Relaxed structures: F-43m GaSb(111)A on R-3c Ga2O3(0001)

4 cells of GaSb(111)A on 3 of Ga2O3(0001), with [1-10] along [10-10]; the film is strained by −0.1% and −0.1% in the plane and +0.1% along its normal. The learned potential PET-MAD placed the film on the substrate, for up to three pairs of terminations. DFT then relaxed up to 6 Å on each side of the interface, with the rest of the substrate held and the rest of the film rigid, and the same atoms of each slab alone.

The interface (76 Ga, 72 O and 28 Sb atoms), relaxed in r2SCAN+rVV10:
176
Lattice="0 8.6351 0 -7.4782 -4.3175 0 0 0 56" pbc="T T F"
Ga -2.493 -1.439 7.356
Ga -4.986 2.878 7.356
Ga 0 2.878 7.356
O -5.712 -1.377 7.49
O -3.431 0.06 7.491
O -5.817 1.317 7.491
O -0.831 1.317 7.491
O -3.219 2.94 7.49
O -5.924 4.377 7.491
O -0.939 4.377 7.491
O -3.324 5.635 7.491
O -0.726 7.258 7.49
Ga -4.987 -2.879 8.38
Ga -2.494 1.438 8.38
Ga -0.001 5.756 8.38
Ga -4.986 0 8.733
Ga -0.001 0 8.733
Ga -2.493 4.318 8.733
O -6.526 -2.884 9.731
O -4.22 -1.541 9.729
O -6.703 0.106 9.729
O -1.718 0.107 9.729
O -4.033 1.434 9.731
O -6.713 2.776 9.729
O -1.727 2.776 9.729
O -4.21 4.424 9.729
O -1.54 5.751 9.731
Ga -2.494 -1.439 10.586
Ga -4.986 2.879 10.586
Ga -0.001 2.879 10.586
Ga -4.986 -2.878 11.149
Ga -2.493 1.44 11.149
Ga 0 5.757 11.149
O -5.966 -1.439 11.98
O -3.249 -0.129 11.98
O -5.742 1.568 11.98
O -0.756 1.568 11.98
O -3.473 2.878 11.98
O -5.742 4.188 11.98
O -0.756 4.188 11.98
O -3.249 5.886 11.98
O -0.98 7.196 11.98
Ga -4.986 0 12.804
Ga 0 0 12.804
Ga -2.493 4.318 12.804
Ga -2.493 -1.439 13.393
Ga -4.986 2.878 13.393
Ga 0 2.878 13.393
O -6.722 -3.008 14.217
O -4.229 -1.31 14.217
O -6.498 0 14.217
O -1.513 0 14.217
O -4.229 1.31 14.217
O -6.722 3.008 14.217
O -1.736 3.008 14.217
O -4.005 4.318 14.217
O -1.736 5.628 14.217
Ga -4.986 -2.878 15.041
Ga -2.493 1.439 15.041
Ga 0 5.757 15.041
Ga -4.986 0 15.63
Ga 0 0 15.63
Ga -2.493 4.318 15.63
O -5.742 -1.568 16.454
O -3.249 0.129 16.454
O -5.966 1.439 16.454
O -0.98 1.439 16.454
O -3.249 2.749 16.454
O -5.742 4.447 16.454
O -0.756 4.447 16.454
O -3.473 5.757 16.454
O -0.756 7.067 16.454
Ga -2.493 -1.439 17.278
Ga -4.986 2.878 17.278
Ga 0 2.878 17.278
Ga -4.986 -2.878 17.867
Ga -2.493 1.439 17.867
Ga 0 5.757 17.867
O -6.71 -2.719 18.663
O -4.004 -1.409 18.693
O -6.754 -0.134 18.664
O -1.71 -0.144 18.702
O -4.223 1.535 18.691
O -6.527 2.881 18.694
O -1.496 2.858 18.667
O -4.216 4.202 18.687
O -1.757 5.872 18.692
Ga -7.439 -4.25 19.483
Ga -5.063 -0.008 19.486
Ga -2.464 4.266 19.496
Ga -2.49 7.189 20.01
Ga -4.981 2.868 20.139
Ga -0.003 2.876 20.157
O -3.216 2.999 20.842
O -5.994 4.32 20.842
O -5.705 -1.332 20.902
O -5.737 1.273 20.855
O -0.782 1.283 20.912
O -0.972 4.351 20.912
O -3.252 5.766 21.079
O -3.3 -0.108 21.158
O -0.932 7.217 21.178
Ga -5.023 5.729 21.93
Ga -7.423 1.396 21.969
Ga -2.481 1.491 21.955
Ga -4.977 0.049 22.308
Ga -7.41 4.286 22.307
Ga -2.532 4.28 22.287
Ga -2.462 7.204 22.782
O -4.23 4.357 23.022
O -6.537 -2.912 23.088
O -6.652 0.083 23.105
O -4.065 1.48 23.064
O -6.631 2.779 23.065
O -1.728 2.812 23.093
O -4.256 -1.466 23.309
O -1.583 0.114 23.346
O -1.598 5.638 23.327
Ga -7.472 -1.451 23.634
Ga -4.965 2.884 23.949
Ga -4.734 -1.563 25.367
Ga -1.431 0.497 25.39
Ga -1.352 5.228 25.385
Sb -3.938 0.856 26.022
Sb -7.248 2.886 26.031
Sb -3.869 4.671 25.982
Sb -0.006 2.822 26.172
Ga -3.774 0.593 28.647
Ga -3.779 4.91 28.637
Ga -0.076 7.129 28.653
Ga -0.025 2.81 28.923
Sb -6.247 0.699 29.604
Sb -2.567 2.76 29.604
Sb -6.252 4.916 29.606
Sb -2.552 7.075 29.579
Ga -6.26 0.646 32.247
Ga -2.521 2.805 32.247
Ga -6.26 4.963 32.247
Ga -2.521 7.122 32.247
Sb -5.013 -1.513 33.13
Sb -1.274 0.646 33.13
Sb -5.013 2.805 33.13
Sb -1.274 4.963 33.13
Ga -5.013 -1.513 35.778
Ga -1.274 0.646 35.778
Ga -5.013 2.805 35.778
Ga -1.274 4.963 35.778
Sb -3.767 0.646 36.661
Sb -0.028 2.805 36.661
Sb -3.767 4.963 36.661
Sb -0.028 7.122 36.661
Ga -3.767 0.646 39.31
Ga -0.028 2.805 39.31
Ga -3.767 4.963 39.31
Ga -0.028 7.122 39.31
Sb -6.26 0.646 40.193
Sb -2.521 2.805 40.193
Sb -6.26 4.963 40.193
Sb -2.521 7.122 40.193
Ga -6.26 0.646 42.842
Ga -2.521 2.805 42.842
Ga -6.26 4.963 42.842
Ga -2.521 7.122 42.842
Sb -1.273 0.647 43.507
Sb -5.014 -1.513 43.789
Sb -5.014 2.803 43.792
Sb -1.274 4.962 43.788
Ga -1.26 0.649 46.019
Ga -4.939 -1.646 46.517
Ga -4.945 2.935 46.52
Ga -1.436 4.964 46.513
Sb -3.701 0.645 47.224
Sb -0.062 2.754 47.236
Sb -0.066 7.174 47.24
Sb -3.774 4.961 47.691
Ga -1.284 0.645 48.627

The strained slab of F-43m GaSb(111)A alone (28 Ga and 28 Sb atoms), relaxed in r2SCAN+rVV10:
56
Lattice="0 8.6351 0 -7.4782 -4.3175 0 0 0 35.84" pbc="T T F"
Ga -4.785 -1.538 6.604
Ga -1.335 0.522 6.605
Sb -3.894 0.929 6.62
Sb -7.182 2.827 6.62
Sb -3.968 4.601 6.612
Ga -1.398 5.142 6.604
Sb -7.476 -1.475 6.703
Ga -3.756 0.649 9.303
Ga -3.768 4.946 9.293
Ga -0.017 7.125 9.303
Ga -0.015 2.811 9.395
Sb -6.24 0.663 10.242
Sb -2.52 2.803 10.244
Sb -6.247 4.955 10.244
Sb -2.516 7.115 10.212
Ga -6.246 0.654 12.88
Ga -2.507 2.812 12.88
Ga -6.246 4.971 12.88
Ga -2.507 7.13 12.88
Sb -4.999 -1.505 13.762
Sb -1.26 0.654 13.762
Sb -4.999 2.812 13.762
Sb -1.26 4.971 13.762
Ga -4.999 -1.505 16.411
Ga -1.26 0.654 16.411
Ga -4.999 2.812 16.411
Ga -1.26 4.971 16.411
Sb -3.753 0.654 17.294
Sb -0.014 2.812 17.294
Sb -3.753 4.971 17.294
Sb -0.014 7.13 17.294
Ga -3.753 0.654 19.943
Ga -0.014 2.812 19.943
Ga -3.753 4.971 19.943
Ga -0.014 7.13 19.943
Sb -6.246 0.654 20.826
Sb -2.507 2.812 20.826
Sb -6.246 4.971 20.826
Sb -2.507 7.13 20.826
Ga -6.246 0.654 23.474
Ga -2.507 2.812 23.474
Ga -6.246 4.971 23.474
Ga -2.507 7.13 23.474
Sb -1.26 0.654 24.14
Sb -5 -1.505 24.422
Sb -5 2.811 24.425
Sb -1.26 4.97 24.42
Ga -1.247 0.657 26.652
Ga -1.422 4.971 27.145
Ga -4.926 -1.639 27.15
Ga -4.931 2.943 27.153
Sb -3.687 0.652 27.857
Sb -0.048 2.762 27.869
Sb -0.052 7.181 27.873
Sb -3.76 4.968 28.324
Ga -1.27 0.653 29.259

The interface (76 Ga, 72 O and 28 Sb atoms), relaxed in r2SCAN+rVV10:
176
Lattice="0 8.6351 0 -7.4782 -4.3175 0 0 0 56" pbc="T T F"
Ga -2.493 -1.439 7.177
Ga -4.986 2.878 7.177
Ga 0 2.878 7.177
O -5.712 -1.377 7.31
O -3.431 0.06 7.311
O -5.817 1.317 7.312
O -0.831 1.317 7.312
O -3.219 2.94 7.31
O -5.924 4.377 7.311
O -0.939 4.377 7.311
O -3.324 5.635 7.312
O -0.726 7.258 7.31
Ga -4.987 -2.879 8.2
Ga -2.494 1.438 8.2
Ga -0.001 5.756 8.2
Ga -4.986 0 8.554
Ga -0.001 0 8.554
Ga -2.493 4.318 8.554
O -6.526 -2.884 9.551
O -4.22 -1.541 9.55
O -6.703 0.106 9.55
O -1.718 0.107 9.55
O -4.033 1.434 9.551
O -6.713 2.776 9.55
O -1.727 2.776 9.55
O -4.21 4.424 9.55
O -1.54 5.751 9.551
Ga -2.494 -1.439 10.407
Ga -4.986 2.879 10.407
Ga -0.001 2.879 10.407
Ga -4.986 -2.878 10.97
Ga -2.493 1.44 10.97
Ga 0 5.757 10.97
O -5.966 -1.439 11.801
O -3.249 -0.129 11.801
O -5.742 1.568 11.801
O -0.756 1.568 11.801
O -3.473 2.878 11.801
O -5.742 4.188 11.801
O -0.756 4.188 11.801
O -3.249 5.886 11.801
O -0.98 7.196 11.801
Ga -4.986 0 12.625
Ga 0 0 12.625
Ga -2.493 4.318 12.625
Ga -2.493 -1.439 13.213
Ga -4.986 2.878 13.213
Ga 0 2.878 13.213
O -6.722 -3.008 14.038
O -4.229 -1.31 14.038
O -6.498 0 14.038
O -1.513 0 14.038
O -4.229 1.31 14.038
O -6.722 3.008 14.038
O -1.736 3.008 14.038
O -4.005 4.318 14.038
O -1.736 5.628 14.038
Ga -4.986 -2.878 14.862
Ga -2.493 1.439 14.862
Ga 0 5.757 14.862
Ga -4.986 0 15.45
Ga 0 0 15.45
Ga -2.493 4.318 15.45
O -5.742 -1.568 16.275
O -3.249 0.129 16.275
O -5.966 1.439 16.275
O -0.98 1.439 16.275
O -3.249 2.749 16.275
O -5.742 4.447 16.275
O -0.756 4.447 16.275
O -3.473 5.757 16.275
O -0.756 7.067 16.275
Ga -2.493 -1.439 17.099
Ga -4.986 2.878 17.099
Ga 0 2.878 17.099
Ga -4.986 -2.878 17.687
Ga -2.493 1.439 17.687
Ga 0 5.757 17.687
O -6.741 -2.731 18.481
O -3.981 -1.432 18.481
O -6.743 -0.133 18.497
O -6.485 2.861 18.497
O -4.235 4.162 18.48
O -1.729 5.905 18.497
O -1.733 -0.039 18.618
O -4.151 1.52 18.62
O -1.593 2.836 18.619
Ga -5.017 -0.06 19.372
Ga -7.412 4.32 19.37
Ga -2.529 4.374 19.371
Ga -7.397 -1.379 20.004
Ga -5.081 2.919 20.005
Ga -2.483 7.093 20.004
Ga -2.495 1.438 20.369
O -5.68 -1.34 20.715
O -5.973 4.386 20.716
O -3.307 5.586 20.716
O -3.443 -0.04 20.769
O -5.713 1.312 20.769
O -0.74 1.354 20.767
O -3.299 3 20.768
O -0.994 4.29 20.768
O -0.775 7.349 20.767
Ga -4.988 -2.879 21.83
Ga -0.003 5.755 21.845
Ga -0.137 0.035 22.199
Ga -4.887 0.098 22.202
Ga -2.461 4.181 22.201
O -6.598 0.112 22.902
O -6.771 2.864 22.901
O -1.592 5.654 22.905
O -6.59 -2.92 22.972
O -4.223 -1.472 22.974
O -4.153 4.388 22.974
O -1.757 -0.077 23.318
O -4.172 1.555 23.324
O -1.554 2.833 23.318
Ga -7.07 -1.357 23.88
Ga -5.268 3.194 23.887
Ga -2.631 6.793 23.885
Sb -2.491 1.436 24.303
Ga -6.511 -0.992 26.257
Ga -5.839 3.498 26.275
Ga -2.63 6.152 26.275
Ga -2.451 1.44 27.09
Sb -5.082 1.172 27.32
Sb -1.399 3.869 27.32
Sb -0.945 7.913 27.327
Sb -5.013 -2.868 27.36
Ga -4.979 -2.862 29.993
Ga -4.993 1.43 29.971
Ga -1.25 3.641 29.973
Ga -1.207 7.929 29.979
Sb -7.469 -2.861 30.868
Sb -3.73 -0.703 30.868
Sb -7.469 1.456 30.868
Sb -3.73 3.615 30.868
Ga -7.469 -2.861 33.517
Ga -3.73 -0.703 33.517
Ga -7.469 1.456 33.517
Ga -3.73 3.615 33.517
Sb -6.223 -0.703 34.4
Sb -2.483 1.456 34.4
Sb -6.223 3.615 34.4
Sb -2.483 5.774 34.4
Ga -6.223 -0.703 37.049
Ga -2.483 1.456 37.049
Ga -6.223 3.615 37.049
Ga -2.483 5.774 37.049
Sb -4.976 -2.861 37.932
Sb -1.237 -0.703 37.932
Sb -4.976 1.456 37.932
Sb -1.237 3.615 37.932
Ga -4.976 -2.861 40.58
Ga -1.237 -0.703 40.58
Ga -4.976 1.456 40.58
Ga -1.237 3.615 40.58
Sb -7.469 -2.861 41.463
Sb -3.73 -0.703 41.463
Sb -7.469 1.456 41.463
Sb -3.73 3.615 41.463
Ga -7.472 -2.862 44.104
Ga -3.73 -0.714 44.122
Ga -3.729 3.621 44.122
Ga -0.005 5.775 44.122
Sb -6.224 -0.697 45.016
Sb -2.494 1.451 45.012
Sb -6.224 3.607 45.016
Sb -2.489 5.771 44.991
Ga -6.521 -1.209 47.607
Ga -1.898 1.448 47.605
Ga -6.527 4.123 47.607
Ga -2.495 5.773 47.634
Sb -1.283 3.674 48.82
Sb -4.911 5.773 48.836
Sb -1.283 7.861 48.834

The strained slab of F-43m GaSb(111)A alone (28 Ga and 28 Sb atoms), relaxed in r2SCAN+rVV10:
56
Lattice="0 8.6351 0 -7.4782 -4.3175 0 0 0 38.4" pbc="T T F"
Sb -4.999 1.423 6.96
Ga -2.908 1.414 8.849
Ga -6.053 3.229 8.848
Ga -6.033 -0.368 8.853
Ga -2.508 5.738 9.502
Sb -5.111 -2.894 9.647
Sb -1.203 -0.637 9.646
Sb -1.204 3.486 9.647
Sb -4.993 1.433 10.463
Ga -5.022 -2.879 12.412
Ga -1.232 -0.688 12.415
Ga -1.236 3.57 12.412
Ga -4.99 1.44 12.959
Sb -3.742 -0.717 13.428
Sb -0.003 1.442 13.428
Sb -3.742 3.601 13.428
Sb -0.003 5.76 13.428
Ga -3.742 -0.717 16.077
Ga -0.003 1.442 16.077
Ga -3.742 3.601 16.077
Ga -0.003 5.76 16.077
Sb -6.234 -0.717 16.96
Sb -2.495 1.442 16.96
Sb -6.234 3.601 16.96
Sb -2.495 5.76 16.96
Ga -6.234 -0.717 19.609
Ga -2.495 1.442 19.609
Ga -6.234 3.601 19.609
Ga -2.495 5.76 19.609
Sb -4.988 -2.875 20.491
Sb -1.249 -0.717 20.491
Sb -4.988 1.442 20.491
Sb -1.249 3.601 20.491
Ga -4.988 -2.875 23.14
Ga -1.249 -0.717 23.14
Ga -4.988 1.442 23.14
Ga -1.249 3.601 23.14
Sb -3.742 -0.717 24.023
Sb -0.003 1.442 24.023
Sb -3.742 3.601 24.023
Sb -0.003 5.76 24.023
Ga -3.742 -0.728 26.682
Ga -0.006 1.442 26.664
Ga -3.741 3.607 26.682
Ga -0.017 5.761 26.682
Sb -6.236 -0.711 27.576
Sb -2.506 1.437 27.572
Sb -6.236 3.593 27.576
Sb -2.501 5.757 27.551
Ga -6.532 -1.222 30.167
Ga -1.91 1.434 30.165
Ga -6.539 4.109 30.167
Ga -2.507 5.759 30.194
Sb -1.295 3.66 31.38
Sb -4.923 5.759 31.396
Sb -1.295 7.847 31.395
